Relaxed surfaces of Bi2Ti2O7 (Cc)

Miller indices refer to the conventional cell with roughly a = 12.9 Å, b = 7.3 Å, c = 14.7 Å, beta = 125.0°. A slab's termination, or an adsorbate's site, needn't be the most stable one. Unless it was free, the lattice is the bulk crystal's, which may come from another functional.

A (010) slab (24 Bi, 84 O and 24 Ti atoms), relaxed in r2SCAN with the first 52 atoms held:
132
Lattice="12.855 0 0 -4.4378 12.1004 0 0 0 26.4923" pbc="T T F"
Bi -0.946 11.881 11.224
Bi 1.137 6.431 11.297
Ti 3.092 9.075 11.339
Ti 5.154 2.885 11.392
Ti 11.581 2.885 11.43
Bi 7.565 6.431 11.525
Ti 9.52 9.075 11.483
Bi 5.482 11.881 11.598
O 3.264 2.609 11.756
O 0.686 3.296 11.832
O 4.844 4.928 11.765
O 3.202 7.158 11.802
O 4.927 9.513 11.8
O -3.726 10.99 11.833
O 11.809 1.059 11.871
O 7.609 8.596 11.927
Bi 8.2 2.939 12.857
O 5.69 7.165 13.122
O 5.826 2.716 13.192
O 8.672 5.067 13.173
Bi -2.062 5.626 13.166
Ti 4.229 5.979 13.213
O 0.119 6.682 13.228
Ti 6.184 9.022 13.215
O 2.524 9.537 13.225
O 6.663 10.971 13.195
O 8.766 0.632 13.265
Ti 1.975 2.972 13.277
O 11.171 3.487 13.267
O 2.454 4.921 13.297
O -2.821 8.767 13.3
O 0.026 11.117 13.319
Bi 2.146 11.677 13.327
Ti 8.438 12.029 13.279
O 1.482 1.114 13.37
Bi -0.446 8.99 13.635
O 3.401 2.545 14.565
O 3.163 7.11 14.622
O 11.848 1.108 14.691
O 0.718 3.462 14.692
O 4.92 4.94 14.659
O 7.473 8.66 14.737
O 4.894 9.346 14.66
O -3.803 10.978 14.728
Bi 1.273 5.831 14.894
Bi 3.356 0.381 14.967
Ti 5.311 3.025 15.01
Ti 2.935 8.935 15.062
Ti 9.362 8.935 15.101
Bi 9.783 0.381 15.196
Ti 11.738 3.025 15.153
Bi 7.7 5.831 15.269
O 8.821 9.367 6.793
O -0.627 2.294 6.859
Bi 8.794 0.316 7.74
Bi 7.914 5.854 7.92
Ti -3.049 8.918 8.042
Ti 11.43 3.027 8.1
O -1.197 9.334 8.16
O 2.564 11.223 8.166
O 9.661 2.402 8.269
O 7.172 3.795 8.25
O -1.386 4.917 8.29
O 9.721 7.08 8.313
O 5.595 11.234 8.971
O 7.731 1.209 9.407
O 6.723 6.826 9.392
Ti 8.246 3.11 9.465
O 8.965 4.996 9.613
Ti -2.064 5.94 9.566
O 3.837 8.63 9.605
Bi 5.805 9.132 9.584
O 9.007 9.691 9.622
O 1.998 0.492 9.705
O -0.535 2.495 9.694
O 4.553 3.42 9.658
Bi 4.325 5.493 9.712
Ti -0.335 9.059 9.691
Ti 1.996 11.875 9.701
O 2.265 5.105 9.793
O 0.317 10.951 9.784
Bi -4.328 11.837 9.823
O -0.68 7.214 9.851
Bi 1.905 2.947 9.986
O 1.32 8.623 10.736
O 5.376 1.067 10.938
O 7.095 3.357 11.035
O 9.709 2.579 11.139
O -1.519 4.909 11.109
O 9.612 7.207 11.113
O -1.499 9.556 11.07
O 2.893 11.02 11.069
O 5.404 1.157 15.38
O 7.147 3.505 15.423
O -1.315 4.97 15.424
O 1.063 8.629 15.354
O 2.69 10.959 15.384
O -1.552 9.407 15.457
O 9.585 7.117 15.555
O 9.966 2.573 15.756
Bi 6.114 8.997 16.506
O 7.966 1.164 16.642
O 8.964 4.9 16.708
Bi 4.318 5.787 16.67
O 6.474 11.155 16.699
Ti 8.311 3.009 16.802
Ti 10.643 5.824 16.791
O 6.206 6.542 16.788
O 3.674 8.545 16.798
O 8.761 9.47 16.834
Bi 8.534 11.543 16.78
O -0.371 2.58 16.887
Bi 1.597 3.082 16.908
O 4.798 3.641 16.87
O 0.319 11.046 16.879
Ti 2.144 11.99 16.927
Ti -0.4 9.16 17.027
O 2.514 0.776 17.101
O -0.915 7.26 17.085
O 1.387 5.184 17.522
O 5.513 1.029 18.179
O 1.015 8.452 18.223
O -1.474 9.846 18.242
O 2.823 10.968 18.202
O 7.45 3.283 18.333
O -1.645 5.173 18.327
Ti 2.783 9.077 18.392
Ti 5.598 2.868 18.451
Bi -0.733 11.904 18.573
Bi 0.148 6.366 18.752
O 3.581 8.344 19.633
O 4.612 3.317 19.7

A (111) slab (24 Bi, 84 O and 24 Ti atoms), relaxed in r2SCAN with the first 55 atoms held:
132
Lattice="7.4162 0 0 3.6959 16.041 0 0 0 29.1723" pbc="T T F"
Ti 7.371 15.093 11.658
O 2.238 0.45 11.763
Bi 1.573 6.693 11.785
Bi 5.291 7.527 11.752
O 5.087 0.395 11.932
Bi 10.734 15.417 11.902
O 5.003 11.33 12.149
O 7.449 5.18 12.15
O 3.826 5.959 12.224
O 9.609 11.209 12.159
O 3.635 2.705 12.711
Ti 3.698 10.158 12.915
O 7.312 1.302 13.024
Ti 1.865 2.054 13.013
Ti 5.487 2.055 13.009
Bi 7.725 9.929 13.189
O 5.066 8.875 13.535
O 2.218 9.002 13.668
Bi 5.697 13.058 13.676
O 7.299 14.783 13.659
O 1.289 3.54 14.018
O 5.907 3.657 14.024
O 3.947 14.36 13.974
Ti 7.384 4.936 14.097
O 8.818 6.368 14.11
O 5.927 6.311 14.229
Bi 4.041 5.209 14.279
O 2.189 0.996 14.548
O 3.662 11.232 14.533
Bi 9.411 13.015 14.524
O 4.993 1.147 14.62
O 7.547 11.857 14.648
O 7.395 8.611 15.01
Ti 1.923 7.855 15.249
Ti 7.46 15.853 15.274
O 3.698 7.211 15.355
Ti 5.637 8.011 15.37
Bi 4.128 15.94 15.483
O 8.799 14.705 15.956
O 7.521 4.805 16.056
O 5.937 14.898 16.095
O 5.152 9.602 16.255
O 2.373 9.481 16.399
O 3.919 4.155 16.469
Ti 3.738 10.891 16.457
Bi 5.356 2.492 16.584
Bi 1.658 3.325 16.551
O 9.717 12.289 16.562
Bi 7.101 11.215 16.701
O 5.15 12.234 16.731
O 3.816 0.979 16.949
O 8.787 7.128 16.948
O 7.609 1.757 17.023
O 5.976 7.007 16.958
O 3.698 14.544 17.51
O 8.356 15.316 7.259
O 3.57 5.874 7.836
O 7.286 6.408 7.754
O 5.596 15.336 8.084
Ti 1.719 6.296 8.32
Bi 3.942 13.98 8.312
Ti 5.408 6.24 8.353
Ti 7.302 14.369 8.385
Bi 5.351 0.866 8.594
O 5.892 12.929 8.747
O 2.097 7.944 8.931
O 7.448 2.821 8.997
O 8.615 13.127 8.969
O 4.996 7.794 9.184
O 3.659 2.236 9.252
Bi 7.667 9.585 9.352
O 9.649 10.483 9.443
Ti 3.643 9.266 9.522
O 5.017 10.429 9.48
O 10.655 15.707 9.537
Bi 1.733 1.22 9.606
O 5.735 5.128 9.694
O 1.406 5.358 9.835
O 7.618 15.567 9.773
O 3.677 12.847 10.189
Ti 7.375 3.867 10.426
Ti 5.574 12.051 10.407
Ti 9.256 12.33 10.534
O 7.364 11.362 10.566
Bi 3.924 3.84 10.701
O 1.382 2.922 11.22
O 7.576 8.545 11.209
O 5.853 3.02 11.265
O 3.624 8.872 11.296
O 6.087 13.663 11.505
O 8.884 13.824 11.591
Ti 7.45 6.101 17.62
Ti 9.387 13.885 17.793
O 7.359 13.097 17.929
Ti 5.564 13.922 17.924
Bi 3.972 5.751 18.077
O 1.537 4.734 18.301
O 6.017 4.82 18.4
O 3.663 10.552 18.391
Bi 9.425 9.019 18.681
O 7.385 9.968 18.722
O 6.011 15.532 18.751
O 5.191 2.184 18.88
Ti 3.835 0.816 19.032
O 8.879 15.345 19
Bi 0.451 0.835 19.167
O 2.327 2.088 19.165
O 9.602 12.775 19.237
O 7.563 6.911 19.332
Bi 5.53 8.904 19.536
O 5.058 13.123 19.565
O 3.803 4.36 19.8
O 3.468 7.331 19.838
Ti 1.819 3.802 19.866
Ti 5.765 3.847 19.903
O 7.505 3.003 20.05
Bi 7.793 11.869 20.144
Ti 3.619 11.576 20.233
O 9.546 10.479 20.534
O 5.111 10.587 20.708
O 3.939 0.705 20.849
Ti 7.294 6.616 21.135
O 4.038 15.725 21.053
O 1.635 4.972 21.239
O 6.17 5.053 21.202
Bi 8.998 15.167 21.229
O 6.047 7.876 21.341
O 7.523 13.699 21.324
O 3.411 12.744 21.636
Bi 5.119 14.031 21.576
Bi 3.119 6.45 21.713
O 8.721 7.417 21.991

A (20-3) slab (24 Bi, 84 O and 24 Ti atoms), relaxed in r2SCAN with the first 55 atoms held:
132
Lattice="7.3406 0 0 -3.6703 16.2428 0 0 0 29.008" pbc="T T F"
O 2.351 11.374 11.597
O -2.18 11.525 11.588
Bi 5.318 4.295 11.734
Ti 3.64 12.856 11.732
O 2.224 14.205 11.745
Bi -0.389 13.032 11.837
O -2.256 14.173 11.911
O 3.721 2.86 12.138
O 0.073 3.108 12.081
O -1.376 8.982 12.238
O 1.444 8.964 12.178
O -0.021 0.201 12.617
Ti 1.763 15.745 12.834
Ti 0.033 7.571 12.89
O -0.054 15.152 12.929
Ti -1.854 15.839 13.023
Bi 3.59 7.314 13.166
O -1.413 6.543 13.597
O 1.482 6.61 13.636
Bi 1.949 10.61 13.622
O 3.546 12.622 13.639
O 0.018 11.647 13.768
O 4.989 1.097 13.991
O 2.18 1.247 13.982
Ti 3.701 2.578 14.126
O 5.116 3.927 14.139
Bi -1.648 10.26 14.128
Bi 0.389 2.754 14.231
O 2.256 3.895 14.305
O -0.051 8.825 14.532
O 3.598 9.073 14.476
O -2.295 14.947 14.632
O 2.226 14.929 14.572
O 3.691 6.166 15.011
Ti 5.577 5.467 15.228
O 0.054 4.874 15.323
Ti 3.637 13.536 15.284
Ti 1.854 5.561 15.417
Bi 0.08 13.279 15.56
Bi 5.391 0.332 16.016
O 3.795 2.344 16.033
O -2.257 12.508 15.991
O 2.189 12.575 16.031
O -0.018 1.37 16.162
O -1.319 7.062 16.385
O 1.49 7.212 16.376
Ti -0.031 8.543 16.52
O -1.446 9.892 16.533
Bi -2.022 16.225 16.522
Bi 3.281 8.719 16.626
O 1.414 9.86 16.7
O 3.721 14.79 16.927
O 0.073 15.038 16.87
O 2.295 4.669 17.026
O 5.115 4.651 16.966
O 0.017 6.977 7.421
O -2.201 12.918 7.468
O 2.303 13.308 7.634
O 3.588 3.967 7.761
O -0.083 3.475 7.877
Bi -1.49 14.966 8.124
Ti 1.751 3.82 8.341
Bi -0.457 11.659 8.251
Ti 3.543 12.109 8.301
Ti 5.43 3.932 8.379
O 2.359 10.761 8.795
O -2.283 10.803 8.9
O 3.613 0.393 8.986
Ti 0.017 6.96 9.058
O -3.227 15.701 9.058
O 5.722 5.478 9.17
O 1.418 5.353 9.288
Bi 3.889 7.303 9.333
Bi 2.16 14.688 9.292
O -0.374 13.536 9.435
O 1.49 8.163 9.512
O -1.45 8.158 9.599
O 2.041 2.765 9.751
O 3.581 13.098 9.838
O 5.112 2.923 9.883
O -0.005 10.545 10.178
Ti 1.817 9.784 10.305
Ti 3.691 1.425 10.429
O 3.712 9.071 10.586
Ti -1.833 9.842 10.567
Bi 0.243 1.292 10.69
O 3.635 5.993 11.079
O 5.1 0.531 11.241
O 2.209 0.647 11.34
Bi 1.649 4.909 11.406
O 0.124 6.457 11.387
O -0.008 12.074 17.366
Ti 3.658 3.483 17.485
Ti -1.916 11.431 17.57
O 3.594 10.856 17.67
Ti 1.828 11.565 17.713
Bi 0.018 3.139 17.965
O 2.28 2.297 18.31
O 5.261 2.253 18.289
Bi 5.599 6.256 18.428
O -0.206 8.228 18.486
O 3.784 7.346 18.653
O -2.137 13.048 18.777
O 2.264 13.09 18.861
Ti 3.822 14.51 18.983
Bi 0.233 14.746 19.142
O -2.172 15.801 19.119
O 3.879 4.466 19.26
O -1.602 10.507 19.302
O 2.339 15.719 19.334
Bi 1.964 6.375 19.387
O 1.258 10.855 19.505
O -0.156 4.583 19.627
O 0.114 1.794 19.738
Ti 5.513 1.285 19.798
Ti 2.039 1.42 19.871
Ti 0.344 9.272 19.923
O 3.758 0.569 19.999
O 1.762 8.248 20.395
Bi 4.556 9.142 20.578
Bi -1.8 12.371 20.827
O 3.843 13.828 20.813
Ti 3.65 4.17 21.036
Bi 2.069 12.394 20.983
O 0.168 13.567 20.99
O 2.448 2.636 21.133
O 5.313 2.475 21.194
O 2.403 5.447 21.263
O 3.813 10.909 21.332
O -0.767 9.174 21.353
Bi -0.475 3.885 21.585
O 5.129 5.016 21.786

A (31-2) slab (24 Bi, 84 O and 24 Ti atoms), relaxed in r2SCAN with the first 44 atoms held:
132
Lattice="12.7581 0 0 -4.187 12.0695 0 0 0 24.8062" pbc="T T F"
Bi 8.508 3.314 11.058
O 3.872 3.997 11.304
O 8.087 5.505 11.317
Ti 12.739 0.028 11.419
O 8.955 0.244 11.375
O 0.49 1.901 11.36
Ti 2.163 2.912 11.406
Ti 4.384 5.867 11.441
O 0.549 6.355 11.353
Ti 6.501 8.947 11.375
O -0.429 11.487 11.38
O 6.546 2.449 11.535
O 4.876 7.849 11.47
O 8.063 10.139 11.482
O -1.959 8.484 11.554
O 2.424 9.923 11.582
Bi 6.72 0.039 11.734
O 10.77 3.889 11.655
Bi 0.084 9.276 11.737
Bi -1.891 6.074 11.815
O 11.406 0.418 12.736
O 3.027 6.452 12.682
O 7.377 7.856 12.696
O 2.877 1.823 12.822
O 1.501 4.117 12.815
O 5.669 5.465 12.77
O 5.585 10.046 12.81
O -2.879 11.553 12.776
Bi 3.623 8.761 13.016
Bi 9.429 9.367 13.027
Ti 1.222 6.079 13.2
Ti 3.264 0.047 13.319
Ti 7.607 6.082 13.286
Ti 5.468 11.919 13.315
Bi 11.424 2.73 13.409
Bi 5.712 3.256 13.402
O 5.125 0.341 13.633
O -0.723 5.709 13.613
O 9.462 6.299 13.586
O 0.936 7.957 13.606
O -0.658 10.089 13.625
O 3.526 11.744 13.634
O 9.455 1.835 13.749
O 7.727 4.055 13.676
Bi 1.965 3.655 6.947
O 7.283 1.601 7.334
O 9.892 4.275 7.289
O -1.238 7.604 7.402
O 1.573 10.191 7.627
O 1.485 5.48 7.737
O 2.632 0.061 7.775
O 6.728 6.37 7.753
Bi 6.337 9.513 7.828
O 5.81 11.559 7.773
Bi 0.532 0.065 7.912
Ti 8.597 2.936 7.856
O 3.807 3.715 7.932
Ti 10.708 5.891 7.911
O 4.332 8.308 7.888
O 8.56 9.939 7.931
Ti 6.45 0.011 7.963
O 0.604 2.426 7.972
Bi 4.501 6.127 7.993
Ti 0.003 8.911 7.983
O 9.338 6.552 8.888
O 5.09 0.523 8.987
O 9.438 1.942 9.049
O 7.737 4.026 9.021
O 1.002 7.885 9.046
O -0.902 5.362 9.141
O -0.857 9.903 9.149
O 3.441 11.525 9.162
Bi 2.961 9.183 9.271
Ti 7.416 6.096 9.378
Bi 9.49 8.827 9.49
Bi 4.881 2.882 9.609
Ti 1.27 5.92 9.631
Ti -1.007 11.998 9.58
Ti 5.564 12.032 9.58
Bi -0.628 3.052 9.712
O 3.06 6.349 9.837
O 11.521 0.396 9.901
O 5.554 5.618 9.86
O 7.386 7.967 9.89
O 5.763 10.06 9.868
O -2.91 11.681 9.913
O 3.072 1.778 10.055
O 1.273 4.072 10.078
Bi 2.033 3.142 15.038
O 1.876 5.53 14.968
O 6.913 6.461 15.013
O 6.077 11.493 15.043
Ti 6.425 0.065 15.126
O 2.591 0.455 15.087
O 6.885 1.952 15.066
O 10.432 3.971 15.139
Ti -1.962 6.092 15.161
O -1.575 7.943 15.218
Ti 0.202 9.039 15.23
O 1.861 10.102 15.202
Ti 8.568 2.926 15.312
O -0.121 2.228 15.437
O 8.731 9.634 15.452
O 4.199 8.233 15.654
O 4.182 3.485 15.835
Bi 6.431 8.971 15.814
Bi -4.128 11.96 15.772
Bi 4.337 5.914 15.974
O 5.092 0.427 16.389
O 9.46 6.428 16.434
O 0.937 7.785 16.385
O 9.264 1.765 16.535
O 7.976 4.213 16.475
O -0.741 5.62 16.53
O -0.535 10.145 16.518
O 3.506 11.662 16.465
Ti 1.251 5.952 16.642
Ti 7.505 5.996 16.684
Ti 5.514 12.004 16.717
Ti -1.09 11.93 16.774
Bi -1.009 3.458 16.947
O 1.124 3.977 16.949
Bi -2.953 8.569 16.931
Bi 3.108 9.55 16.948
O 11.378 0.21 17.326
O 7.609 7.915 17.288
O 5.346 10.132 17.303
O -2.767 11.451 17.304
Bi 5.057 2.312 17.354
O 5.857 5.752 17.424
O 2.853 6.126 17.462
O 3.271 1.387 17.854

A (10-1) slab (16 Bi, 56 O and 16 Ti atoms), relaxed in r2SCAN with the first 36 atoms held:
88
Lattice="7.3406 0 0 0 12.855 0 0 0 25.366" pbc="T T F"
Bi 1.949 5.29 10.456
Bi 1.721 11.718 10.456
Ti 0.033 2.198 10.908
Ti 3.637 8.626 10.908
Bi 5.693 5.155 11.056
Bi 5.318 11.582 11.056
Bi 3.59 2.062 11.261
Bi 0.08 8.49 11.261
O 3.598 4.183 11.82
O 0.073 10.61 11.82
O 5.928 1.507 11.947
O 5.083 7.935 11.947
O 1.482 1.584 11.959
O 7.29 3.973 11.966
O 2.189 8.011 11.959
O 3.721 10.401 11.966
O 3.691 1.684 13.4
O 5.894 5.709 13.425
O 7.32 8.112 13.4
O 5.116 12.137 13.425
O 1.414 5.742 13.591
O 2.256 12.169 13.591
Ti 5.577 1.117 13.862
Ti 7.31 4.453 13.915
Bi 3.281 4.655 13.948
Ti 5.434 7.544 13.862
Ti 3.701 10.88 13.915
Bi 0.389 11.082 13.948
Ti 1.854 1.274 14.002
Ti 1.816 7.701 14.002
O 0.054 0.602 14.171
O 3.616 7.029 14.171
O 6.022 3.027 14.342
O 1.49 3.163 14.278
O 4.989 9.454 14.342
O 2.18 9.591 14.278
O 0.075 3.646 7.337
O 3.596 10.073 7.337
O 1.407 1.262 7.492
O 2.263 7.69 7.492
Bi 3.932 0.391 7.573
O 5.929 1.332 7.559
Bi 7.079 6.818 7.573
O 5.082 7.759 7.559
O 3.703 2.621 7.716
O 7.308 9.048 7.716
O 5.083 5.127 7.752
O 5.928 11.555 7.752
Ti 1.76 3.119 7.946
Ti 5.648 3.348 7.938
Ti 1.911 9.546 7.946
Ti 5.363 9.776 7.938
Ti 0.016 0.115 8.029
Ti 3.654 6.543 8.029
O 2.423 5.015 8.26
O 1.247 11.442 8.26
O 7.333 6.334 9.626
O 3.678 12.762 9.626
O 1.47 3.073 9.733
O 5.934 3.212 9.713
O 2.201 9.501 9.733
O 5.077 9.639 9.713
O 0.066 0.482 9.802
O 3.605 6.909 9.802
O 5.069 0.955 15.607
O 7.28 4.956 15.633
O 5.942 7.382 15.607
O 3.731 11.383 15.633
O 2.365 1.13 15.712
O 1.305 7.558 15.712
O 3.492 4.424 16.276
O 0.179 10.851 16.276
Bi 5.662 2.756 16.662
Bi 5.349 9.183 16.662
Bi 2.057 2.781 17.036
Ti 7.236 6.325 17.01
Bi 1.613 9.208 17.036
Ti 3.775 12.753 17.01
O 7.32 1.463 17.413
O 3.691 7.89 17.413
O 3.85 1.882 17.748
O 7.161 8.309 17.748
O 5.837 5.624 17.862
O 1.369 5.815 17.874
O 5.174 12.051 17.862
O 2.302 12.242 17.874
Bi 3.629 5.874 18.01
Bi 0.041 12.301 18.01

A (110) slab (16 Bi, 56 O and 16 Ti atoms), relaxed in r2SCAN with the first 33 atoms held:
88
Lattice="7.4162 0 0 0.0629 12.7749 0 0 0 26.7572" pbc="T T F"
O 0.314 10.694 11.618
O 3.919 4.265 11.737
Bi 2.065 9.376 11.831
Bi 1.658 3.527 12.126
Ti 0.065 6.402 12.215
Ti 3.827 12.566 12.262
Bi 0.495 12.726 12.423
Bi 5.356 2.766 12.469
Bi 4.092 6.292 12.555
Bi 5.779 9.654 12.633
O 0.193 2.25 13.152
O 3.914 8.627 13.182
O 1.433 5.446 13.271
O 6.001 5.614 13.347
O 7.445 8.005 13.311
O 5.166 11.758 13.325
O 3.816 1.501 13.376
O 2.304 11.989 13.381
O 5.185 3.338 14.746
O 3.762 5.756 14.738
O 6.084 9.747 14.794
O 0.065 12.193 14.826
O 2.294 3.33 14.878
O 1.517 9.76 14.972
Ti 5.706 5.144 15.243
Ti 0.105 8.411 15.222
Ti 3.751 2.007 15.272
Bi 0.408 2.328 15.338
Ti 2.004 5.334 15.296
Bi 3.468 8.803 15.327
Ti 1.917 11.703 15.346
Ti 5.711 11.703 15.35
O 1.519 7.141 15.519
O 0.057 3.516 7.421
O 7.422 7.797 8.828
O 2.286 11.793 8.797
O 3.653 1.408 8.869
O 1.467 5.468 8.938
O 5.9 5.49 8.918
O 5.139 11.875 8.893
Ti 0.022 4.051 8.966
O 4.936 9.143 9.124
Bi 0.361 10.933 9.15
Bi 4.048 4.544 9.27
Ti 3.878 10.655 9.323
O 0.004 0.318 9.418
Ti 1.929 1.043 9.445
Ti 5.387 1.014 9.422
O 3.709 6.732 9.404
Ti 1.729 7.171 9.351
Ti 5.697 7.419 9.38
O 5.853 2.811 9.592
O 2.196 9.316 9.639
O 1.354 2.737 9.76
O 2.242 0.602 11.191
O 5.087 0.728 11.191
O 0.076 4.764 11.231
O 1.488 7.229 11.17
O 5.957 7.273 11.174
O 3.789 10.937 11.167
O 0.068 4.586 15.473
O 3.727 11.003 15.504
O 5.099 0.724 15.655
O 6.187 7.069 15.711
O 2.298 0.812 15.752
O 5.114 5.072 17.018
O 5.968 11.404 17.121
O 3.855 2.457 17.191
O 2.232 4.999 17.195
O 0.078 8.792 17.16
O 1.463 11.519 17.179
O 0.642 2.574 17.593
O 4.577 8.814 17.653
Bi 6.004 7.191 17.889
Bi 5.689 1.474 18.005
Bi 2.377 7.304 18.214
Ti 0.637 10.204 18.239
Bi 2.361 1.237 18.317
Ti 4.053 4.305 18.45
Bi 4.768 10.687 18.738
Bi 0.786 4.259 18.901
O 4.262 0.353 19.028
O 0.615 6.532 18.98
O 1.978 9.376 19.048
O 5.502 3.364 19.094
O 3.787 5.896 19.274
O 2.645 3.224 19.354
O 6.726 10.417 19.48

A (10-2) slab (24 Bi, 84 O and 24 Ti atoms), relaxed in r2SCAN with the first 44 atoms held:
132
Lattice="7.3406 0 0 0 21.1059 0 0 0 24.8978" pbc="T T F"
Bi 1.949 7.981 11.035
Bi 5.391 18.534 11.035
O 0.054 2.009 11.391
Ti 5.577 2.608 11.433
O 3.691 3.338 11.38
Bi 5.693 7.525 11.449
O 0.018 8.959 11.413
O 7.286 12.562 11.391
Ti 1.763 13.161 11.433
O 3.649 13.891 11.38
Bi 1.648 18.078 11.449
O 7.322 19.512 11.413
O 7.29 6.036 11.517
O 3.598 6.291 11.518
O 3.546 9.937 11.509
O 0.051 16.589 11.517
O 3.743 16.844 11.518
O 3.795 20.49 11.509
Ti 1.854 2.657 11.638
Ti 5.486 13.21 11.638
O 5.115 1.419 12.941
O 6.022 3.899 12.921
O 1.49 4.047 12.947
O 2.226 11.972 12.941
O 1.319 14.452 12.921
O 5.85 14.6 12.947
O 2.295 1.423 13.003
O 5.046 11.976 13.003
Ti 3.637 10.454 13.318
Ti 3.703 21.007 13.318
Ti 7.31 5.311 13.389
Ti 0.031 15.864 13.389
Bi 3.281 5.458 13.532
Bi 0.08 10.141 13.529
Bi 4.059 16.011 13.532
Bi 7.26 20.694 13.529
O 5.894 6.622 13.708
O 1.446 17.175 13.708
O 2.189 9.348 13.827
O 5.083 9.292 13.773
O 2.257 19.845 13.773
O 5.152 19.901 13.827
O 1.414 6.553 13.863
O 5.926 17.106 13.863
Bi 1.288 3.105 7
Bi 6.053 13.658 7
O 3.71 7.652 7.418
O 0.024 8.163 7.402
O 3.63 18.205 7.418
O 7.316 18.716 7.402
O 3.804 0.501 7.834
O 0.221 4.666 7.809
O 3.537 11.054 7.834
O 7.12 15.219 7.809
Bi 4.983 2.183 7.888
Ti 1.875 7.912 7.948
Bi 2.358 12.736 7.888
Ti 5.466 18.465 7.948
O 0.166 1.654 7.987
O 3.139 3.369 7.967
Ti 5.552 7.921 8.026
O 7.175 12.207 7.987
O 4.202 13.922 7.967
Ti 1.789 18.474 8.026
O 1.584 6.642 9.195
O 5.891 6.619 9.204
O 2.173 9.197 9.186
O 5.217 9.292 9.161
O 1.449 17.172 9.204
O 5.757 17.195 9.195
O 2.123 19.845 9.161
O 5.168 19.75 9.186
Ti 7.327 5.079 9.634
Ti 0.014 15.632 9.634
Ti 3.574 0.035 9.674
Ti 3.767 10.588 9.674
Bi 0.279 0.429 9.763
Bi 3.513 4.845 9.819
Bi 7.061 10.982 9.763
Bi 3.828 15.398 9.819
O 5.116 1.377 9.906
O 2.225 11.93 9.906
O 5.903 3.955 9.965
O 1.438 14.508 9.965
O 2.254 1.241 10.127
O 5.086 11.794 10.127
O 1.443 4.107 10.177
O 5.898 14.66 10.177
Bi 5.498 2.586 14.82
Bi 1.843 13.139 14.82
O 3.829 0.913 15.127
O 7.209 4.469 15.142
O 7.279 8.669 15.118
O 3.511 11.466 15.127
O 0.132 15.022 15.142
O 0.061 19.222 15.118
O 3.559 7.148 15.151
O 3.782 17.701 15.151
Ti 5.351 8.002 15.307
Ti 1.989 18.555 15.307
O 7.097 1 15.407
Ti 1.747 7.816 15.441
O 0.244 11.553 15.407
Ti 5.594 18.369 15.441
O 3.757 4.031 15.654
O 3.584 14.584 15.654
Bi 1.878 2.666 15.809
Bi 5.462 13.219 15.809
O 5.806 6.58 16.47
O 4.821 9.187 16.543
O 1.535 17.133 16.47
O 2.519 19.74 16.543
O 2.172 9.232 16.606
O 5.169 19.785 16.606
O 1.153 6.688 16.685
O 6.187 17.241 16.685
Ti 3.656 0.165 16.791
Ti 0.013 5.154 16.847
Ti 3.684 10.718 16.791
Ti 7.328 15.707 16.847
Bi 0.52 10.435 17.221
Bi 6.821 20.988 17.221
O 2.277 1.246 17.319
O 1.357 4.033 17.338
Bi 4.192 5.425 17.259
O 5.063 11.798 17.319
O 5.984 14.586 17.338
Bi 3.148 15.978 17.259
O 5.114 1.016 17.616
O 2.227 11.569 17.616
O 5.927 4.382 17.758
O 1.414 14.935 17.758
